Relaxed structures from a DFT study of CH3C(CH2)(CH3)NH2 adsorbed on Mo/N-terminated β-Mo2N(001)

They can include metastable forms and reference structures, such as a clean host or a free molecule. Learned potentials proposed many of the starting structures, and made any amorphous part.

A slab (C4H10Mo72N37), relaxed in rev-vdW-DF2 with the first 72 atoms held:
123
Lattice="12.0037 0 0 -3.0009 9.0027 0 0 0 27.5" pbc="T T F"
Mo 1.511 1.5 6
Mo 7.512 1.5 6
Mo -1.49 4.501 6
Mo 4.511 4.501 6
Mo 1.51 7.502 6
Mo 7.512 7.502 6
N 0.01 0 6.094
N 6.012 0 6.094
N 3.011 3.001 6.094
N 9.013 3.001 6.094
N 0.01 6.002 6.094
N 6.012 6.002 6.094
Mo 4.511 1.5 6.189
Mo 10.513 1.5 6.189
Mo 1.511 4.501 6.189
Mo 7.512 4.501 6.189
Mo -1.49 7.502 6.189
Mo 4.511 7.502 6.189
Mo 3.011 0 7.997
Mo 9.013 0 7.997
Mo 0.01 3.001 7.997
Mo 6.012 3.001 7.997
Mo 3.011 6.002 7.997
Mo 9.013 6.002 7.997
N 1.511 1.5 8.091
N 7.512 1.5 8.091
N -1.49 4.501 8.091
N 4.511 4.501 8.091
N 1.51 7.502 8.091
N 7.512 7.502 8.091
Mo 0.01 0 8.185
Mo 6.012 0 8.185
Mo 3.011 3.001 8.185
Mo 9.013 3.001 8.185
Mo 0.01 6.002 8.185
Mo 6.012 6.002 8.185
Mo 4.511 1.5 9.993
Mo 10.513 1.5 9.993
Mo 1.511 4.501 9.993
Mo 7.512 4.501 9.993
Mo -1.49 7.502 9.993
Mo 4.511 7.502 9.993
N 3.011 0 10.088
N 9.013 0 10.088
N 0.01 3.001 10.088
N 6.012 3.001 10.088
N 3.011 6.002 10.088
N 9.013 6.002 10.088
Mo 1.511 1.5 10.182
Mo 7.512 1.5 10.182
Mo -1.49 4.501 10.182
Mo 4.511 4.501 10.182
Mo 1.51 7.502 10.182
Mo 7.512 7.502 10.182
Mo 0.01 0 11.99
Mo 6.012 0 11.99
Mo 3.011 3.001 11.99
Mo 9.013 3.001 11.99
Mo 0.01 6.002 11.99
Mo 6.012 6.002 11.99
N 4.511 1.5 12.084
N 10.513 1.5 12.084
N 1.511 4.501 12.084
N 7.512 4.501 12.084
N -1.49 7.502 12.084
N 4.511 7.502 12.084
Mo 3.011 0 12.178
Mo 9.013 0 12.178
Mo 0.01 3.001 12.178
Mo 6.012 3.001 12.178
Mo 3.011 6.002 12.178
Mo 9.013 6.002 12.178
N 9.018 2.993 14.017
N 6.015 6.008 14.047
N 6.01 0.003 14.062
N 3.013 2.999 14.053
Mo 4.521 4.503 14.126
N 0.012 5.999 14.062
N -2.988 8.999 14.068
Mo 1.511 1.496 14.162
Mo 4.479 1.472 14.248
Mo 7.513 1.513 14.152
Mo 10.503 4.484 14.157
Mo 1.5 7.517 14.164
Mo 7.492 7.497 14.176
Mo 10.493 1.494 14.278
Mo 1.516 4.504 14.258
Mo 7.515 4.474 14.26
Mo -1.478 7.506 14.262
Mo 4.524 7.497 14.275
Mo 3.01 0.015 15.982
Mo 0.033 3.014 15.976
Mo 6.081 3.111 16.048
Mo 3.001 6.029 15.979
Mo 9.033 6.021 15.956
Mo 6.016 8.988 16
Mo 0.001 0.016 16.062
Mo 2.964 2.967 16.05
Mo 9.011 2.995 16.106
Mo 6.065 5.883 16.1
Mo 0.046 6 16.056
Mo 3.002 8.975 16.057
N 4.408 4.505 16.223
N 7.504 1.474 16.277
N -1.47 4.499 16.286
N 1.488 7.521 16.349
N 7.508 7.493 16.313
N 1.489 1.478 16.351
C 6.479 4.278 17.994
H 9.086 5.696 18.114
H 6.098 5.346 18.154
N 8.669 3.092 18.328
H 5.622 3.735 18.445
H 8.273 2.161 18.509
H 9.561 3.126 18.838
C 7.724 4.131 18.895
C 8.514 5.432 19.032
H 7.857 6.278 19.274
H 9.287 5.348 19.814
H 6.723 2.729 20.233
C 7.294 3.669 20.298
H 6.647 4.424 20.767
H 8.164 3.506 20.955

A slab (C4H10Mo72N37), relaxed in rev-vdW-DF2 with the first 72 atoms held:
123
Lattice="12.0037 0 0 -3.0009 9.0027 0 0 0 27.5" pbc="T T F"
Mo 1.511 1.5 6
Mo 7.512 1.5 6
Mo -1.49 4.501 6
Mo 4.511 4.501 6
Mo 1.51 7.502 6
Mo 7.512 7.502 6
N 0.01 0 6.094
N 6.012 0 6.094
N 3.011 3.001 6.094
N 9.013 3.001 6.094
N 0.01 6.002 6.094
N 6.012 6.002 6.094
Mo 4.511 1.5 6.189
Mo 10.513 1.5 6.189
Mo 1.511 4.501 6.189
Mo 7.512 4.501 6.189
Mo -1.49 7.502 6.189
Mo 4.511 7.502 6.189
Mo 3.011 0 7.997
Mo 9.013 0 7.997
Mo 0.01 3.001 7.997
Mo 6.012 3.001 7.997
Mo 3.011 6.002 7.997
Mo 9.013 6.002 7.997
N 1.511 1.5 8.091
N 7.512 1.5 8.091
N -1.49 4.501 8.091
N 4.511 4.501 8.091
N 1.51 7.502 8.091
N 7.512 7.502 8.091
Mo 0.01 0 8.185
Mo 6.012 0 8.185
Mo 3.011 3.001 8.185
Mo 9.013 3.001 8.185
Mo 0.01 6.002 8.185
Mo 6.012 6.002 8.185
Mo 4.511 1.5 9.993
Mo 10.513 1.5 9.993
Mo 1.511 4.501 9.993
Mo 7.512 4.501 9.993
Mo -1.49 7.502 9.993
Mo 4.511 7.502 9.993
N 3.011 0 10.088
N 9.013 0 10.088
N 0.01 3.001 10.088
N 6.012 3.001 10.088
N 3.011 6.002 10.088
N 9.013 6.002 10.088
Mo 1.511 1.5 10.182
Mo 7.512 1.5 10.182
Mo -1.49 4.501 10.182
Mo 4.511 4.501 10.182
Mo 1.51 7.502 10.182
Mo 7.512 7.502 10.182
Mo 0.01 0 11.99
Mo 6.012 0 11.99
Mo 3.011 3.001 11.99
Mo 9.013 3.001 11.99
Mo 0.01 6.002 11.99
Mo 6.012 6.002 11.99
N 4.511 1.5 12.084
N 10.513 1.5 12.084
N 1.511 4.501 12.084
N 7.512 4.501 12.084
N -1.49 7.502 12.084
N 4.511 7.502 12.084
Mo 3.011 0 12.178
Mo 9.013 0 12.178
Mo 0.01 3.001 12.178
Mo 6.012 3.001 12.178
Mo 3.011 6.002 12.178
Mo 9.013 6.002 12.178
N 3.015 3.002 14.016
N 6.009 0.005 14.053
Mo 1.523 1.508 14.123
N 9.013 3.002 14.063
N 0.012 6.003 14.062
N 6.013 6.002 14.068
Mo 1.51 7.497 14.144
N -2.988 9 14.053
Mo 7.509 1.504 14.159
Mo -1.495 4.513 14.156
Mo 4.495 4.486 14.169
Mo 7.511 7.503 14.164
Mo 4.5 1.5 14.283
Mo 10.515 1.503 14.256
Mo 1.527 4.49 14.281
Mo 7.509 4.497 14.266
Mo -1.496 7.5 14.267
Mo 4.504 7.489 14.263
Mo 9.016 0.003 15.978
Mo -0.013 2.999 15.97
Mo 6.038 3.017 15.968
Mo 3.021 6.02 15.991
Mo 9.012 6.002 15.977
Mo 3.039 8.976 16.043
Mo 8.963 8.995 16.047
Mo 3.035 0.038 16.057
Mo 3.016 2.99 16.113
Mo 9.028 2.997 16.06
Mo 0.02 5.967 16.055
Mo 6.02 6.015 16.066
N 1.462 1.51 16.233
N 7.522 1.493 16.315
N -1.501 4.511 16.335
N 4.521 4.503 16.313
N 1.52 7.484 16.295
N 7.504 7.496 16.345
H 5.424 1.65 18.023
C 3.04 0.236 18.286
N 2.965 2.741 18.347
H 1.955 2.785 18.538
H 1.979 0.056 18.55
H 0.602 8.383 18.7
H 3.365 3.574 18.8
C 3.51 1.499 19.028
C 5.029 1.62 19.061
H 5.474 0.75 19.565
H 5.363 2.532 19.584
H 1.88 1.459 20.481
C 2.981 1.499 20.474
H 3.351 0.615 21.012
H 3.305 2.397 21.026

A slab (C4H10Mo72N37), relaxed in rev-vdW-DF2 with the first 72 atoms held:
123
Lattice="12.0037 0 0 -3.0009 9.0027 0 0 0 27.5" pbc="T T F"
Mo 1.511 1.5 6
Mo 7.512 1.5 6
Mo -1.49 4.501 6
Mo 4.511 4.501 6
Mo 1.51 7.502 6
Mo 7.512 7.502 6
N 0.01 0 6.094
N 6.012 0 6.094
N 3.011 3.001 6.094
N 9.013 3.001 6.094
N 0.01 6.002 6.094
N 6.012 6.002 6.094
Mo 4.511 1.5 6.189
Mo 10.513 1.5 6.189
Mo 1.511 4.501 6.189
Mo 7.512 4.501 6.189
Mo -1.49 7.502 6.189
Mo 4.511 7.502 6.189
Mo 3.011 0 7.997
Mo 9.013 0 7.997
Mo 0.01 3.001 7.997
Mo 6.012 3.001 7.997
Mo 3.011 6.002 7.997
Mo 9.013 6.002 7.997
N 1.511 1.5 8.091
N 7.512 1.5 8.091
N -1.49 4.501 8.091
N 4.511 4.501 8.091
N 1.51 7.502 8.091
N 7.512 7.502 8.091
Mo 0.01 0 8.185
Mo 6.012 0 8.185
Mo 3.011 3.001 8.185
Mo 9.013 3.001 8.185
Mo 0.01 6.002 8.185
Mo 6.012 6.002 8.185
Mo 4.511 1.5 9.993
Mo 10.513 1.5 9.993
Mo 1.511 4.501 9.993
Mo 7.512 4.501 9.993
Mo -1.49 7.502 9.993
Mo 4.511 7.502 9.993
N 3.011 0 10.088
N 9.013 0 10.088
N 0.01 3.001 10.088
N 6.012 3.001 10.088
N 3.011 6.002 10.088
N 9.013 6.002 10.088
Mo 1.511 1.5 10.182
Mo 7.512 1.5 10.182
Mo -1.49 4.501 10.182
Mo 4.511 4.501 10.182
Mo 1.51 7.502 10.182
Mo 7.512 7.502 10.182
Mo 0.01 0 11.99
Mo 6.012 0 11.99
Mo 3.011 3.001 11.99
Mo 9.013 3.001 11.99
Mo 0.01 6.002 11.99
Mo 6.012 6.002 11.99
N 4.511 1.5 12.084
N 10.513 1.5 12.084
N 1.511 4.501 12.084
N 7.512 4.501 12.084
N -1.49 7.502 12.084
N 4.511 7.502 12.084
Mo 3.011 0 12.178
Mo 9.013 0 12.178
Mo 0.01 3.001 12.178
Mo 6.012 3.001 12.178
Mo 3.011 6.002 12.178
Mo 9.013 6.002 12.178
N 9.017 3.006 14.015
N 0.011 0.002 14.067
N 6.009 0.004 14.054
Mo 7.519 1.512 14.119
N 3.011 2.999 14.059
Mo 4.508 4.502 14.145
N 0.011 6 14.068
N 6.017 5.997 14.053
Mo 1.509 1.497 14.163
Mo 10.5 4.482 14.171
Mo 1.512 7.502 14.163
Mo 7.523 7.495 14.153
Mo 4.505 1.494 14.265
Mo 10.5 1.513 14.276
Mo 1.506 4.502 14.263
Mo 7.512 4.487 14.282
Mo -1.491 7.5 14.269
Mo 4.508 7.499 14.261
Mo 3.009 0.004 15.978
Mo 0.03 3.011 15.985
Mo 3.015 5.997 15.987
Mo 5.987 6.027 16.043
Mo 9.031 6.025 15.966
Mo 3.001 8.951 16.05
Mo 6.008 8.986 15.966
Mo 0.001 0.02 16.062
Mo 2.983 3.006 16.052
Mo 6.05 3.022 16.056
Mo 9.004 3.005 16.11
Mo 0.022 6.011 16.066
N 7.517 1.454 16.23
N 1.511 1.498 16.341
N -1.482 4.502 16.315
N 4.492 4.513 16.293
N 1.5 7.498 16.345
N 7.515 7.5 16.314
H 7.672 5.413 18.033
N 8.753 2.949 18.344
C 6.247 3.03 18.283
H 8.795 1.939 18.533
H 6.062 1.969 18.545
H 5.393 3.595 18.697
H 9.586 3.347 18.799
C 7.512 3.493 19.027
C 7.636 5.012 19.067
H 8.544 5.341 19.598
H 6.763 5.456 19.568
H 7.467 1.857 20.472
C 7.509 2.957 20.47
H 6.626 3.327 21.01
H 8.409 3.276 21.024

A slab (C4H10Mo72N37), relaxed in rev-vdW-DF2 with the first 72 atoms held:
123
Lattice="12.0037 0 0 -3.0009 9.0027 0 0 0 27.5" pbc="T T F"
Mo 1.511 1.5 6
Mo 7.512 1.5 6
Mo -1.49 4.501 6
Mo 4.511 4.501 6
Mo 1.51 7.502 6
Mo 7.512 7.502 6
N 0.01 0 6.094
N 6.012 0 6.094
N 3.011 3.001 6.094
N 9.013 3.001 6.094
N 0.01 6.002 6.094
N 6.012 6.002 6.094
Mo 4.511 1.5 6.189
Mo 10.513 1.5 6.189
Mo 1.511 4.501 6.189
Mo 7.512 4.501 6.189
Mo -1.49 7.502 6.189
Mo 4.511 7.502 6.189
Mo 3.011 0 7.997
Mo 9.013 0 7.997
Mo 0.01 3.001 7.997
Mo 6.012 3.001 7.997
Mo 3.011 6.002 7.997
Mo 9.013 6.002 7.997
N 1.511 1.5 8.091
N 7.512 1.5 8.091
N -1.49 4.501 8.091
N 4.511 4.501 8.091
N 1.51 7.502 8.091
N 7.512 7.502 8.091
Mo 0.01 0 8.185
Mo 6.012 0 8.185
Mo 3.011 3.001 8.185
Mo 9.013 3.001 8.185
Mo 0.01 6.002 8.185
Mo 6.012 6.002 8.185
Mo 4.511 1.5 9.993
Mo 10.513 1.5 9.993
Mo 1.511 4.501 9.993
Mo 7.512 4.501 9.993
Mo -1.49 7.502 9.993
Mo 4.511 7.502 9.993
N 3.011 0 10.088
N 9.013 0 10.088
N 0.01 3.001 10.088
N 6.012 3.001 10.088
N 3.011 6.002 10.088
N 9.013 6.002 10.088
Mo 1.511 1.5 10.182
Mo 7.512 1.5 10.182
Mo -1.49 4.501 10.182
Mo 4.511 4.501 10.182
Mo 1.51 7.502 10.182
Mo 7.512 7.502 10.182
Mo 0.01 0 11.99
Mo 6.012 0 11.99
Mo 3.011 3.001 11.99
Mo 9.013 3.001 11.99
Mo 0.01 6.002 11.99
Mo 6.012 6.002 11.99
N 4.511 1.5 12.084
N 10.513 1.5 12.084
N 1.511 4.501 12.084
N 7.512 4.501 12.084
N -1.49 7.502 12.084
N 4.511 7.502 12.084
Mo 3.011 0 12.178
Mo 9.013 0 12.178
Mo 0.01 3.001 12.178
Mo 6.012 3.001 12.178
Mo 3.011 6.002 12.178
Mo 9.013 6.002 12.178
N 3.011 2.996 14.008
N 9.011 2.999 14.062
Mo 4.495 4.486 14.143
N 0.017 5.998 14.055
N 6.007 6.002 14.053
N -2.993 9.001 14.064
N 3.006 9.001 14.065
Mo 1.533 1.518 14.161
Mo 7.515 1.491 14.159
Mo -1.482 4.498 14.155
Mo 1.512 7.505 14.165
Mo 7.514 7.501 14.16
Mo 4.488 1.516 14.287
Mo 10.517 1.507 14.263
Mo 1.52 4.486 14.287
Mo 7.506 4.495 14.255
Mo -1.478 7.515 14.266
Mo 4.514 7.504 14.267
Mo -0.021 2.971 15.968
Mo 6.033 3.012 15.973
Mo -0.012 6.012 16.049
Mo 3.006 5.988 16.015
Mo 6.065 6.021 16.048
Mo 9.009 5.993 15.975
Mo -0.006 8.989 15.991
Mo 6.009 8.997 15.978
Mo 6.015 0.04 16.057
Mo 8.994 3.002 16.06
Mo -2.997 8.992 16.06
Mo 2.976 3.042 16.168
N 4.555 4.5 16.249
N 1.502 1.499 16.301
N 7.522 1.498 16.341
N 10.502 4.5 16.31
N 1.502 7.521 16.316
N 7.526 7.513 16.338
H 0.571 4.706 17.991
N 3.063 5.818 18.263
C 2.91 3.321 18.38
H 4.077 5.827 18.438
H 3.954 3.117 18.69
H 2.706 6.696 18.663
H 2.3 2.516 18.827
C 2.472 4.649 19.024
C 0.957 4.82 19.028
H 0.649 5.802 19.424
H 0.477 4.037 19.633
C 2.981 4.743 20.474
H 4.08 4.68 20.501
H 2.672 5.687 20.956
H 2.583 3.909 21.07

A slab (C4H10Mo72N37), relaxed in rev-vdW-DF2 with the first 72 atoms held:
123
Lattice="12.0037 0 0 -3.0009 9.0027 0 0 0 27.5" pbc="T T F"
Mo 1.511 1.5 6
Mo 7.512 1.5 6
Mo -1.49 4.501 6
Mo 4.511 4.501 6
Mo 1.51 7.502 6
Mo 7.512 7.502 6
N 0.01 0 6.094
N 6.012 0 6.094
N 3.011 3.001 6.094
N 9.013 3.001 6.094
N 0.01 6.002 6.094
N 6.012 6.002 6.094
Mo 4.511 1.5 6.189
Mo 10.513 1.5 6.189
Mo 1.511 4.501 6.189
Mo 7.512 4.501 6.189
Mo -1.49 7.502 6.189
Mo 4.511 7.502 6.189
Mo 3.011 0 7.997
Mo 9.013 0 7.997
Mo 0.01 3.001 7.997
Mo 6.012 3.001 7.997
Mo 3.011 6.002 7.997
Mo 9.013 6.002 7.997
N 1.511 1.5 8.091
N 7.512 1.5 8.091
N -1.49 4.501 8.091
N 4.511 4.501 8.091
N 1.51 7.502 8.091
N 7.512 7.502 8.091
Mo 0.01 0 8.185
Mo 6.012 0 8.185
Mo 3.011 3.001 8.185
Mo 9.013 3.001 8.185
Mo 0.01 6.002 8.185
Mo 6.012 6.002 8.185
Mo 4.511 1.5 9.993
Mo 10.513 1.5 9.993
Mo 1.511 4.501 9.993
Mo 7.512 4.501 9.993
Mo -1.49 7.502 9.993
Mo 4.511 7.502 9.993
N 3.011 0 10.088
N 9.013 0 10.088
N 0.01 3.001 10.088
N 6.012 3.001 10.088
N 3.011 6.002 10.088
N 9.013 6.002 10.088
Mo 1.511 1.5 10.182
Mo 7.512 1.5 10.182
Mo -1.49 4.501 10.182
Mo 4.511 4.501 10.182
Mo 1.51 7.502 10.182
Mo 7.512 7.502 10.182
Mo 0.01 0 11.99
Mo 6.012 0 11.99
Mo 3.011 3.001 11.99
Mo 9.013 3.001 11.99
Mo 0.01 6.002 11.99
Mo 6.012 6.002 11.99
N 4.511 1.5 12.084
N 10.513 1.5 12.084
N 1.511 4.501 12.084
N 7.512 4.501 12.084
N -1.49 7.502 12.084
N 4.511 7.502 12.084
Mo 3.011 0 12.178
Mo 9.013 0 12.178
Mo 0.01 3.001 12.178
Mo 6.012 3.001 12.178
Mo 3.011 6.002 12.178
Mo 9.013 6.002 12.178
N 3.013 2.993 14.036
N 0.009 6.005 14.047
N 0.004 0.008 14.06
N 9.013 3.002 14.06
Mo 4.502 4.49 14.131
N 6.011 6.003 14.056
N 3.017 8.994 14.068
Mo 1.534 1.51 14.165
Mo 7.526 1.483 14.162
Mo -1.494 4.502 14.154
Mo 1.533 7.486 14.17
Mo 7.513 7.502 14.159
Mo 4.498 1.503 14.26
Mo 10.501 1.498 14.265
Mo 1.504 4.509 14.254
Mo 7.5 4.499 14.258
Mo -1.491 7.519 14.258
Mo 4.515 7.503 14.27
Mo 3.008 0.003 15.996
Mo 0.023 3.03 16.005
Mo 6.027 2.982 15.974
Mo 2.963 5.923 16.023
Mo 9.005 5.999 15.982
Mo -0.028 6.06 16.042
Mo 6.016 9.001 15.98
Mo 5.999 0.036 16.062
Mo 8.966 3.01 16.055
Mo 2.955 3.109 16.123
Mo 6.052 6.033 16.055
Mo -2.993 8.981 16.055
N 4.6 4.498 16.232
N 1.525 1.484 16.29
N 7.526 1.484 16.348
N 10.488 4.518 16.294
N 1.52 7.514 16.32
N 7.525 7.522 16.346
C 2.536 4.213 18.048
H 2.769 5.336 18.059
N 0.274 3.099 18.237
H 0.237 5.869 18.3
H 0.565 2.127 18.408
H 3.428 3.849 18.593
H -0.646 3.205 18.682
C 1.275 4.015 18.917
C 0.562 5.332 19.216
H 1.236 6.02 19.745
H -0.344 5.181 19.825
H 2.189 2.401 20.058
C 1.665 3.351 20.248
H 2.343 4.003 20.819
H 0.779 3.144 20.869
